Relaxed crystal structures

Cs2MnBr2Cl4 (I4/mmm), relaxed in r2SCAN+U+rVV10:
{"group": "I4/mmm", "cell": {"a": 7.391, "c": 9.866}, "sites": [["Cs", "4d", 0, 0.5, 0.25], ["Mn", "2a", 0, 0, 0], ["Br", "4e", 0, 0, 0.2521], ["Cl", "8h", 0.2199, 0.2199, 0]]}

MnICl (Pmn21), relaxed in r2SCAN+U+rVV10:
{"group": "Pmn2_1", "cell": {"a": 3.977, "b": 6.663, "c": 6.251}, "sites": [["Mn", "2a", 0, 0.7158, 0], ["I", "2a", 0, 0.1058, 0.2334], ["Cl", "2a", 0, 0.4176, 0.7138]]}

LiMnCl4 (Fdd2), relaxed in r2SCAN+U+rVV10:
{"group": "Fdd2", "cell": {"a": 11.399, "b": 12.593, "c": 6.967}, "sites": [["Mn", "8a", 0, 0, 0], ["Li", "8a", 0, 0, 0.4815], ["Cl", "16b", 0.1401, 0.1743, 0.006], ["Cl", "16b", 0.1334, 0.176, 0.4785]]}

MnCrCl4 (Fdd2), relaxed in r2SCAN+U+rVV10:
{"group": "Fdd2", "cell": {"a": 11.673, "b": 12.624, "c": 7.19}, "sites": [["Mn", "8a", 0, 0, 0], ["Cr", "8a", 0, 0, 0.5], ["Cl", "16b", 0.132, 0.1722, 0.9933], ["Cl", "16b", 0.1345, 0.1758, 0.5081]]}

Mn2CrBr2Cl4 (Pnnm), relaxed in r2SCAN+U+rVV10:
{"group": "Pnnm", "cell": {"a": 5.988, "b": 6.461, "c": 11.03}, "sites": [["Cr", "2a", 0, 0, 0], ["Mn", "4e", 0, 0, 0.3274], ["Br", "4g", 0.2581, 0.3479, 0], ["Cl", "8h", 0.2717, 0.3481, 0.3381]]}

Mn2CrBr2Cl4 (P21/c), relaxed in r2SCAN+U+rVV10:
{"group": "P2_1/c", "cell": {"a": 6.213, "b": 5.901, "c": 13.24, "beta": 120.19}, "sites": [["Mn", "4e", 0.3145, -0.0074, 0.324], ["Cr", "2a", 0, 0, 0], ["Br", "4e", 0.3368, 0.7392, 1.0031], ["Cl", "4e", 0.0089, 0.7561, 0.6714], ["Cl", "4e", 0.3229, 0.2114, 0.1621]]}

Mn2CrBrCl5 (Pmn21), relaxed in r2SCAN+U+rVV10:
{"group": "Pmn2_1", "cell": {"a": 10.954, "b": 6.367, "c": 5.895}, "sites": [["Cr", "2a", 0, 0.7393, 0.992], ["Mn", "4b", 0.3316, 0.7551, 0.0127], ["Br", "2a", 0, 0.0996, 0.2504], ["Cl", "2a", 0, 0.4031, 0.7316], ["Cl", "4b", 0.3373, 0.1014, 0.2656], ["Cl", "4b", 0.3376, 0.4066, 0.7275]]}

Mn2CrBrCl5 (Cm), relaxed in r2SCAN+U+rVV10:
{"group": "Cm", "cell": {"a": 6.554, "b": 10.861, "c": 6.452, "beta": 112.19}, "sites": [["Cr", "2a", 0, 0, 0], ["Mn", "4b", -0.0008, 0.3357, 0.003], ["Br", "2a", 0.7525, 0, 0.2785], ["Cl", "2a", 0.267, 0, 0.7578], ["Cl", "4b", 0.2405, 0.1605, 0.2264], ["Cl", "4b", 0.7574, 0.1616, 0.7778]]}

Mn2CrBrCl5 (P1), relaxed in r2SCAN+U+rVV10:
{"group": "P1", "cell": {"a": 6.546, "b": 6.355, "c": 5.915, "alpha": 91.34, "beta": 88.55, "gamma": 121.08}, "sites": [["Cr", "1a", 0, 0, 0], ["Mn", "1a", 0.3392, 0.6814, -0.0023], ["Mn", "1a", 0.6598, 0.33, -0.0033], ["Br", "1a", 0.0012, 0.3332, 0.2563], ["Cl", "1a", 0.3481, 0.0083, 0.2463], ["Cl", "1a", 0.6521, 0.0013, 0.7519], ["Cl", "1a", -0.0006, 0.6769, 0.7696], ["Cl", "1a", 0.6771, 0.6831, 0.2255], ["Cl", "1a", 0.3204, 0.3227, 0.7727]]}
